Relaxed surfaces of Ti3CO2 (Fddd)

Miller indices refer to the conventional cell with roughly a = 6.1 Å, b = 8.6 Å, c = 18.3 Å. A slab's termination, or an adsorbate's site, needn't be the most stable one. Unless it was free, the lattice is the bulk crystal's, which may come from another functional.

A (010) slab (10 C, 20 O and 30 Ti atoms), relaxed in r2SCAN:
60
Lattice="6.1026 0 0 -3.0513 9.084 0 0 0 23.4746" pbc="T T F"
C 0.78 5.304 7.235
C 0.745 8.322 7.235
O 0.731 2.277 7.436
O 3.846 2.265 7.436
O 3.84 5.277 7.457
Ti -0.623 6.816 7.547
Ti 2.148 6.81 7.547
O -2.314 8.349 7.457
Ti 5.214 0.634 7.602
Ti 2.337 0.68 7.575
Ti -0.637 3.908 7.602
Ti 2.24 3.862 7.575
Ti 0.783 5.236 9.47
Ti 0.742 8.39 9.47
C 2.288 0.742 9.592
O 5.337 0.816 9.649
Ti 0.896 2.27 9.559
Ti 3.681 2.272 9.559
O -0.76 3.726 9.649
C 2.289 3.8 9.592
O -0.752 6.801 9.615
O 2.277 6.825 9.615
Ti 3.767 5.232 9.653
Ti -2.241 8.395 9.653
Ti 2.225 0.686 11.639
Ti 2.352 3.856 11.639
O 0.763 2.267 11.737
O 3.814 2.275 11.737
O 0.763 5.316 11.737
C 3.814 5.303 11.737
Ti -0.902 6.813 11.737
Ti 2.428 6.813 11.737
C -2.288 8.323 11.737
O 0.763 8.31 11.737
Ti 5.403 0.686 11.836
Ti -0.826 3.856 11.836
O 2.292 0.816 13.825
O 2.285 3.726 13.825
Ti 3.862 5.232 13.822
Ti -2.336 8.395 13.822
C 5.34 0.742 13.882
Ti 0.629 2.27 13.915
Ti 3.947 2.272 13.915
C -0.763 3.8 13.882
O -0.752 6.825 13.859
O 2.277 6.801 13.859
Ti 0.742 5.236 14.004
Ti 0.783 8.39 14.004
Ti 2.414 0.634 15.873
Ti 5.292 0.68 15.9
Ti -0.715 3.862 15.9
Ti 2.163 3.908 15.873
Ti -0.623 6.81 15.927
Ti 2.148 6.816 15.927
O 0.795 2.277 16.039
O 3.782 2.265 16.039
O 3.789 5.277 16.017
O -2.263 8.349 16.017
C 0.745 5.304 16.24
C 0.78 8.322 16.24

A (010) slab with CTi3 beyond the crystal's formula (20 C, 38 O and 60 Ti atoms), relaxed in r2SCAN:
118
Lattice="6.1026 0 0 0 18.1681 0 0 0 23.4746" pbc="T T F"
C 2.286 0.732 7.216
C 5.293 9.853 7.226
C 2.323 3.754 7.254
C 5.311 12.877 7.318
O 5.37 6.803 7.436
O 2.254 12.857 7.437
O 2.302 15.899 7.416
O 5.327 0.719 7.469
O 5.384 3.794 7.471
O 2.259 6.782 7.451
O 2.239 9.788 7.453
O 5.316 15.905 7.456
Ti 0.914 2.234 7.554
Ti 3.689 2.233 7.555
Ti 0.903 5.15 7.61
Ti 3.783 5.198 7.585
Ti 3.857 8.4 7.565
Ti 0.611 8.451 7.589
Ti 0.599 11.345 7.558
Ti 3.922 11.358 7.56
Ti 0.673 14.313 7.597
Ti 3.839 14.291 7.65
Ti 0.829 17.476 7.573
Ti 3.709 17.5 7.603
Ti 2.285 0.687 9.45
Ti 2.318 3.836 9.487
Ti 5.319 9.759 9.46
O 0.785 2.27 9.624
O 3.826 2.252 9.633
C 3.825 5.269 9.599
Ti 2.43 6.791 9.56
Ti 5.212 6.802 9.56
O 0.768 8.259 9.638
C 3.812 8.326 9.587
O 0.741 11.334 9.597
O 3.827 11.307 9.609
Ti 2.261 12.908 9.608
Ti 5.286 12.951 9.557
C 0.754 14.366 9.591
Ti 2.203 15.897 9.577
Ti 5.413 15.89 9.58
C 0.769 17.387 9.606
Ti 5.4 0.678 9.673
Ti 5.303 3.845 9.658
O 0.773 5.349 9.658
Ti 2.337 9.756 9.65
O 3.816 17.382 9.669
Ti 3.884 5.224 11.642
Ti 3.761 8.41 11.637
Ti 0.835 14.313 11.608
O 2.323 0.783 11.699
C 5.351 3.769 11.743
O 2.298 6.818 11.738
O 5.349 6.808 11.737
C 2.3 9.857 11.732
O 5.351 9.855 11.724
Ti 0.916 11.375 11.714
Ti 3.694 11.386 11.716
C 2.31 12.889 11.71
O 2.305 15.899 11.726
O 5.356 15.895 11.749
Ti 0.741 17.453 11.675
C 5.362 0.737 11.765
Ti 0.643 2.24 11.758
Ti 3.968 2.251 11.761
O 2.299 3.771 11.751
Ti 0.71 5.217 11.837
Ti 0.833 8.402 11.833
O 5.374 12.843 11.776
Ti 3.793 14.341 11.8
Ti 3.887 17.481 11.867
Ti 5.388 3.87 13.824
O 3.819 5.367 13.836
O 3.824 8.277 13.816
Ti 2.252 9.781 13.816
O 0.775 11.374 13.842
Ti 2.348 12.948 13.801
O 0.765 14.412 13.805
Ti 2.234 0.675 13.917
Ti 5.312 0.718 13.866
O 0.776 2.319 13.866
O 3.793 2.292 13.878
C 0.761 5.3 13.887
Ti 2.161 6.824 13.915
Ti 5.481 6.835 13.915
C 0.773 8.357 13.876
O 3.837 11.356 13.85
C 3.82 14.407 13.868
Ti 2.362 15.904 13.894
Ti 5.255 15.897 13.898
C 3.805 17.428 13.884
Ti 2.267 3.867 14.015
Ti 5.37 9.79 13.988
Ti 5.336 12.939 14.024
Ti 0.788 17.503 15.825
Ti 0.871 2.268 15.915
Ti 3.65 2.281 15.917
Ti 0.805 5.226 15.91
Ti 3.662 5.175 15.885
Ti 0.732 8.428 15.889
Ti 3.954 8.476 15.865
Ti 0.637 11.393 15.92
Ti 3.965 11.393 15.92
Ti 0.657 14.294 15.872
Ti 3.881 14.318 15.902
Ti 3.724 17.481 15.878
O 5.306 0.769 16.038
O 5.29 3.838 16.022
O 2.319 6.823 16.038
O 5.311 6.845 16.024
O 2.333 9.833 16.003
O 2.276 12.907 16.006
O 2.265 15.889 16.018
O 5.353 15.895 16.058
C 2.259 0.749 16.156
C 2.241 3.773 16.248
C 5.374 9.872 16.221
C 5.337 12.894 16.258

A (010) slab with CTiO2 beyond the crystal's formula (20 C, 40 O and 58 Ti atoms), relaxed in r2SCAN:
118
Lattice="6.1026 0 0 0 18.1681 0 0 0 23.4746" pbc="T T F"
C 2.211 0.772 7.225
C 5.356 9.86 7.24
C 5.364 12.862 7.246
O 2.296 15.885 7.441
O 5.26 0.644 7.454
O 5.232 3.61 7.529
C 2.362 3.731 7.451
Ti 3.839 5.12 7.543
O 2.418 6.967 7.479
O 5.294 6.961 7.475
O 2.265 9.854 7.479
O 2.316 12.89 7.454
O 5.287 15.873 7.467
Ti 3.706 2.14 7.594
Ti 0.922 2.334 7.562
Ti 0.62 8.407 7.567
Ti 3.869 8.437 7.585
Ti 0.64 11.365 7.556
Ti 3.96 11.353 7.557
Ti 3.935 14.246 7.607
Ti 0.713 14.306 7.581
Ti 0.788 17.492 7.57
Ti 3.633 17.528 7.594
Ti 2.408 6.791 9.437
Ti 2.26 0.705 9.466
Ti 2.308 3.913 9.503
C 3.81 5.306 9.531
Ti 5.229 6.777 9.523
Ti 5.322 9.781 9.471
Ti 5.362 12.933 9.484
O 0.769 2.315 9.597
O 3.775 2.276 9.638
Ti 5.321 3.905 9.613
O 0.774 8.287 9.604
C 3.824 8.313 9.601
O 0.759 11.336 9.611
O 3.831 11.372 9.628
Ti 2.241 12.945 9.647
C 0.759 14.361 9.597
Ti 2.141 15.885 9.567
Ti 5.471 15.877 9.573
O 3.8 17.347 9.637
C 0.747 17.429 9.587
Ti 5.368 0.686 9.66
O 0.781 5.332 9.725
Ti 2.36 9.782 9.671
O 3.814 14.44 9.65
Ti 3.873 5.262 11.593
Ti 0.822 14.311 11.643
Ti 0.703 17.496 11.632
O 2.288 0.785 11.737
C 5.34 0.766 11.737
Ti 0.621 2.277 11.703
O 2.288 3.788 11.737
C 5.34 3.796 11.737
O 2.288 6.809 11.737
O 5.34 6.822 11.737
Ti 3.748 8.389 11.65
C 2.288 9.836 11.737
O 5.34 9.849 11.737
Ti 0.903 11.344 11.723
O 5.34 12.839 11.737
C 2.288 12.86 11.737
O 2.288 15.902 11.737
O 5.34 15.915 11.737
Ti 3.956 2.277 11.771
Ti 0.829 8.389 11.824
Ti 3.674 11.344 11.752
Ti 3.755 14.311 11.832
Ti 3.874 17.496 11.842
Ti 0.704 5.262 11.881
O 3.796 5.332 13.75
Ti 5.312 0.686 13.814
O 0.802 2.276 13.837
Ti 2.217 9.782 13.803
O 0.746 11.372 13.847
Ti 2.336 12.945 13.828
O 0.763 14.44 13.825
O 0.777 17.347 13.837
O 3.808 2.315 13.877
Ti 5.359 3.905 13.861
C 0.767 5.306 13.944
C 0.753 8.313 13.873
O 3.803 8.287 13.871
O 3.818 11.336 13.864
C 3.818 14.361 13.878
Ti 2.436 15.885 13.907
Ti 5.209 15.877 13.902
C 3.83 17.429 13.888
Ti 2.317 0.705 14.009
Ti 2.269 3.913 13.972
Ti 2.169 6.791 14.038
Ti 5.45 6.777 13.951
Ti 5.358 9.781 14.003
Ti 5.318 12.933 13.991
Ti 0.871 2.14 15.88
Ti 3.655 2.334 15.913
O 5.448 3.61 15.946
Ti 0.738 5.12 15.932
Ti 0.708 8.437 15.89
Ti 3.957 8.407 15.908
Ti 0.617 11.353 15.918
Ti 3.937 11.365 15.918
Ti 0.642 14.246 15.868
Ti 3.864 14.306 15.894
Ti 0.944 17.528 15.881
Ti 3.789 17.492 15.905
O 5.42 0.644 16.02
C 2.215 3.731 16.023
O 2.159 6.967 15.996
O 5.386 6.961 16
O 2.312 9.854 15.996
O 2.261 12.89 16.021
O 2.281 15.885 16.034
O 5.392 15.873 16.007
C 2.366 0.772 16.25
C 5.323 9.86 16.235
C 5.316 12.862 16.229

A (010) slab with Ti4O4 beyond the crystal's formula (18 C, 40 O and 58 Ti atoms), relaxed in r2SCAN:
116
Lattice="6.1026 0 0 0 18.1681 0 0 0 23.4746" pbc="T T F"
C 2.189 0.802 7.213
C 5.361 9.851 7.242
C 5.369 12.861 7.248
O 5.264 0.701 7.423
O 2.459 6.899 7.446
O 5.198 3.655 7.467
O 5.306 6.905 7.464
O 2.271 9.835 7.471
O 2.321 12.894 7.454
O 2.304 15.904 7.452
O 5.29 15.881 7.463
Ti 0.726 2.191 7.605
Ti 3.663 2.184 7.622
Ti 3.979 5.31 7.563
Ti 0.634 8.403 7.572
Ti 3.871 8.432 7.583
Ti 3.967 11.345 7.556
Ti 0.642 11.358 7.556
Ti 3.941 14.25 7.608
Ti 0.717 14.31 7.581
Ti 0.79 17.489 7.565
Ti 3.624 17.57 7.581
Ti 2.405 6.767 9.429
Ti 2.241 0.724 9.473
C 3.797 5.285 9.543
Ti 5.237 6.764 9.546
Ti 5.324 9.768 9.472
Ti 5.362 12.934 9.483
Ti 5.377 0.726 9.637
O 0.755 2.323 9.641
Ti 2.306 3.871 9.557
Ti 5.3 3.889 9.591
O 0.776 8.267 9.613
C 3.821 8.3 9.602
O 0.756 11.33 9.61
O 3.836 11.361 9.625
Ti 2.242 12.937 9.649
C 0.762 14.364 9.596
O 3.811 14.444 9.65
Ti 2.137 15.9 9.575
Ti 5.464 15.88 9.572
C 0.738 17.431 9.583
O 3.793 17.378 9.624
O 3.776 2.269 9.667
O 0.791 5.309 9.703
Ti 2.358 9.771 9.67
Ti 3.869 5.25 11.597
Ti 3.743 8.377 11.647
Ti 0.822 14.307 11.641
Ti 0.703 17.482 11.623
O 2.288 0.768 11.737
C 5.34 0.76 11.737
Ti 0.623 2.282 11.718
O 2.288 3.774 11.737
C 5.34 3.795 11.737
O 2.288 6.799 11.737
O 5.34 6.811 11.737
C 2.288 9.831 11.737
O 5.34 9.834 11.737
Ti 0.903 11.344 11.725
Ti 3.674 11.344 11.749
O 5.34 12.837 11.737
C 2.288 12.86 11.737
O 2.288 15.899 11.737
O 5.34 15.913 11.737
Ti 3.954 2.282 11.757
Ti 0.834 8.377 11.828
Ti 3.755 14.307 11.834
Ti 0.708 5.25 11.878
Ti 3.874 17.482 11.852
Ti 5.302 0.726 13.837
O 0.801 2.269 13.807
O 3.822 2.323 13.833
O 3.786 5.309 13.772
Ti 2.218 9.771 13.804
O 0.741 11.361 13.85
Ti 2.335 12.937 13.826
O 0.766 14.444 13.825
Ti 2.271 3.871 13.918
Ti 5.38 3.889 13.884
C 0.78 5.285 13.931
Ti 5.443 6.764 13.928
C 0.756 8.3 13.872
O 3.801 8.267 13.861
O 3.821 11.33 13.865
C 3.815 14.364 13.878
Ti 2.44 15.9 13.899
Ti 5.216 15.88 13.902
O 0.784 17.378 13.85
C 3.839 17.431 13.892
Ti 2.336 0.724 14.001
Ti 2.172 6.767 14.046
Ti 5.356 9.768 14.003
Ti 5.318 12.934 13.991
Ti 0.914 2.184 15.853
Ti 3.851 2.191 15.869
Ti 0.598 5.31 15.911
Ti 0.706 8.432 15.891
Ti 3.943 8.403 15.903
Ti 0.61 11.345 15.919
Ti 3.935 11.358 15.918
Ti 0.636 14.25 15.866
Ti 3.86 14.31 15.893
Ti 3.787 17.489 15.91
Ti 0.953 17.57 15.894
O 5.482 3.655 16.008
O 2.118 6.899 16.029
O 5.374 6.905 16.011
O 2.306 9.835 16.003
O 2.256 12.894 16.021
O 2.273 15.904 16.023
O 5.39 15.881 16.012
O 5.415 0.701 16.051
C 5.318 9.851 16.233
C 5.311 12.861 16.227
C 2.388 0.802 16.261

A (010) slab with CTi3 beyond the crystal's formula (10 C, 18 O and 30 Ti atoms), relaxed in r2SCAN:
58
Lattice="6.1026 0 0 -3.0513 9.084 0 0 0 23.4746" pbc="T T F"
C 2.255 0.746 7.208
C 2.274 3.773 7.331
O -0.779 3.765 7.447
O -0.744 6.804 7.424
O 5.304 0.695 7.466
O 2.262 6.8 7.475
Ti 0.882 2.246 7.563
Ti 3.665 2.228 7.563
Ti 0.802 5.184 7.649
Ti 3.736 5.208 7.605
Ti -2.228 8.389 7.567
Ti 0.63 8.43 7.584
Ti 2.286 0.673 9.441
O 0.785 2.214 9.618
O 3.818 2.242 9.612
Ti -0.776 3.817 9.616
Ti 2.245 3.854 9.569
C 3.817 5.269 9.597
Ti -0.843 6.804 9.58
Ti 2.368 6.786 9.584
C -2.283 8.292 9.602
Ti 5.402 0.666 9.67
O 0.773 8.286 9.654
Ti 3.894 5.223 11.611
O 2.335 0.781 11.686
Ti 0.659 2.271 11.737
Ti 3.981 2.271 11.737
C -0.727 3.795 11.718
O -0.737 6.815 11.727
O 2.314 6.811 11.748
Ti -2.298 8.376 11.67
C 5.376 0.747 11.757
O 2.335 3.761 11.788
Ti 0.753 5.25 11.805
Ti 0.843 8.403 11.863
Ti -0.701 3.876 13.804
O 3.825 5.34 13.821
Ti 2.245 0.688 13.905
Ti 5.327 0.725 13.859
O 0.785 2.328 13.857
O 3.818 2.3 13.863
C 0.768 5.334 13.872
Ti -0.684 6.84 13.89
Ti 2.208 6.822 13.895
C 0.765 8.357 13.878
Ti 2.286 3.869 14.033
Ti -2.249 8.442 15.826
Ti 0.882 2.296 15.911
Ti 3.665 2.314 15.912
Ti 0.823 5.237 15.908
Ti 3.681 5.196 15.89
Ti 0.684 8.418 15.87
O 5.323 0.777 16.027
O -0.799 3.847 16.009
O -0.789 6.826 16
C 2.274 0.769 16.144
O 2.307 6.822 16.051
C 2.255 3.796 16.266

A (010) slab with Ti6O4 beyond the crystal's formula (18 C, 40 O and 60 Ti atoms), relaxed in r2SCAN:
118
Lattice="6.1026 0 0 0 18.1681 0 0 0 23.4746" pbc="T T F"
C 2.27 0.759 7.24
C 2.297 3.788 7.242
C 5.402 12.784 7.206
O 5.319 6.867 7.406
O 2.282 9.838 7.377
O 5.321 15.87 7.442
O 5.309 0.723 7.458
Ti 0.899 2.265 7.55
Ti 3.669 2.28 7.548
O 5.362 3.814 7.454
O 2.218 6.798 7.454
O 2.353 12.872 7.452
O 2.331 15.899 7.454
Ti 0.882 5.192 7.6
Ti 3.766 5.231 7.575
Ti 3.73 8.329 7.605
Ti 0.58 8.51 7.587
Ti 0.761 11.395 7.598
Ti 3.922 11.377 7.57
Ti 3.98 14.205 7.578
Ti 0.707 14.275 7.565
Ti 0.812 17.478 7.575
Ti 3.685 17.524 7.599
Ti 2.266 0.69 9.472
Ti 2.306 3.845 9.471
Ti 5.202 6.837 9.546
Ti 5.334 9.798 9.471
Ti 5.367 12.899 9.457
O 0.77 2.286 9.616
O 3.803 2.255 9.615
C 3.809 5.293 9.594
O 0.757 5.359 9.642
Ti 2.413 6.818 9.578
O 0.749 8.271 9.633
C 3.809 8.359 9.602
Ti 2.327 9.783 9.612
O 3.815 11.373 9.632
C 0.765 14.362 9.584
O 3.825 14.427 9.625
Ti 2.159 15.901 9.568
Ti 5.481 15.895 9.562
C 0.765 17.422 9.592
O 3.815 17.359 9.641
Ti 5.398 0.686 9.651
Ti 5.282 3.858 9.652
O 0.759 11.357 9.661
Ti 2.253 12.938 9.664
Ti 3.88 5.233 11.639
Ti 3.756 8.4 11.631
Ti 0.822 14.318 11.635
Ti 0.702 17.482 11.637
O 2.288 0.775 11.737
C 5.34 0.759 11.737
Ti 0.623 2.272 11.735
Ti 3.954 2.272 11.74
O 2.288 3.775 11.737
C 5.34 3.784 11.737
O 2.288 6.819 11.737
O 5.34 6.81 11.737
C 2.288 9.844 11.737
O 5.34 9.851 11.737
Ti 3.676 11.351 11.717
C 2.288 12.869 11.737
O 5.34 12.86 11.737
O 2.288 15.892 11.737
O 5.34 15.898 11.737
Ti 0.697 5.233 11.835
Ti 0.821 8.4 11.844
Ti 0.901 11.351 11.757
Ti 3.755 14.318 11.84
Ti 3.875 17.482 11.837
Ti 5.281 0.686 13.823
Ti 5.397 3.858 13.822
O 3.82 5.359 13.833
O 3.828 8.271 13.841
O 0.762 11.373 13.843
O 3.818 11.357 13.814
Ti 2.324 12.938 13.81
O 0.752 14.427 13.85
O 0.762 17.359 13.834
O 0.774 2.255 13.859
O 3.807 2.286 13.858
C 0.768 5.293 13.881
Ti 2.164 6.818 13.896
Ti 5.477 6.837 13.929
C 0.768 8.359 13.873
Ti 2.25 9.783 13.862
C 3.811 14.362 13.89
Ti 2.418 15.901 13.907
Ti 5.199 15.895 13.912
C 3.812 17.422 13.883
Ti 2.311 0.69 14.002
Ti 2.271 3.845 14.004
Ti 5.345 9.798 14.003
Ti 5.313 12.899 14.017
Ti 0.908 2.28 15.926
Ti 3.678 2.265 15.925
Ti 0.811 5.231 15.9
Ti 3.695 5.192 15.875
Ti 0.847 8.329 15.869
Ti 3.997 8.51 15.888
Ti 0.655 11.377 15.905
Ti 3.816 11.395 15.876
Ti 0.597 14.205 15.897
Ti 3.87 14.275 15.91
Ti 0.892 17.524 15.876
Ti 3.765 17.478 15.899
O 5.371 0.723 16.017
O 5.317 3.814 16.02
O 2.359 6.798 16.02
O 2.224 12.872 16.022
O 2.246 15.899 16.02
O 5.358 15.87 16.033
O 5.361 6.867 16.068
O 2.295 9.838 16.098
C 2.307 0.759 16.235
C 2.28 3.788 16.232
C 5.278 12.784 16.269

A (010) slab with Ti4O6 beyond the crystal's formula (8 C, 22 O and 28 Ti atoms), relaxed in r2SCAN:
58
Lattice="6.1026 0 0 -3.0513 9.084 0 0 0 25.6232" pbc="T T F"
O 2.456 5.216 6.488
Ti 4.046 5.227 7.494
O -0.603 3.951 7.574
Ti 0.999 5.179 7.58
O -0.562 6.519 7.566
Ti -0.883 6.872 9.431
C -2.314 8.356 9.405
C 3.825 5.312 9.518
O 0.846 2.246 9.646
O 3.778 2.223 9.592
Ti -0.801 3.79 9.601
Ti 2.413 3.771 9.633
O 0.744 8.358 9.636
Ti 2.184 0.63 9.739
Ti 5.399 0.715 9.717
O 0.803 5.278 9.673
Ti 2.388 6.899 9.651
Ti 3.897 5.239 11.587
Ti -2.314 8.396 11.616
C 5.335 0.745 11.742
Ti 0.631 2.271 11.735
Ti 3.957 2.277 11.728
C -0.76 3.777 11.735
O -0.761 6.82 11.728
O 2.293 0.817 11.794
O 2.291 3.8 11.763
Ti 0.698 5.207 11.788
O 2.314 6.787 11.754
Ti 0.816 8.376 11.815
Ti 5.287 0.709 13.808
Ti -0.698 3.877 13.835
O -2.293 8.267 13.83
O 0.761 2.264 13.896
O 3.788 2.297 13.869
C 0.76 5.307 13.889
O 3.811 5.284 13.86
Ti -0.631 6.813 13.888
Ti 2.146 6.807 13.895
C 0.767 8.339 13.881
Ti 2.314 0.688 14.008
Ti 2.206 3.845 14.036
Ti 0.704 8.369 15.906
Ti -2.184 8.454 15.884
O 5.359 0.726 15.987
Ti 3.715 2.185 15.973
O -0.803 3.807 15.951
Ti 0.801 5.294 16.022
Ti 3.69 5.313 15.99
O -0.846 6.838 15.977
O 2.324 6.861 16.031
C 2.278 3.772 16.105
C 2.314 0.728 16.218
Ti 0.883 2.212 16.193
Ti -0.999 3.905 18.043
O 0.603 5.133 18.049
O 0.562 2.565 18.057
Ti 2.056 3.857 18.13
O 3.647 3.868 19.135
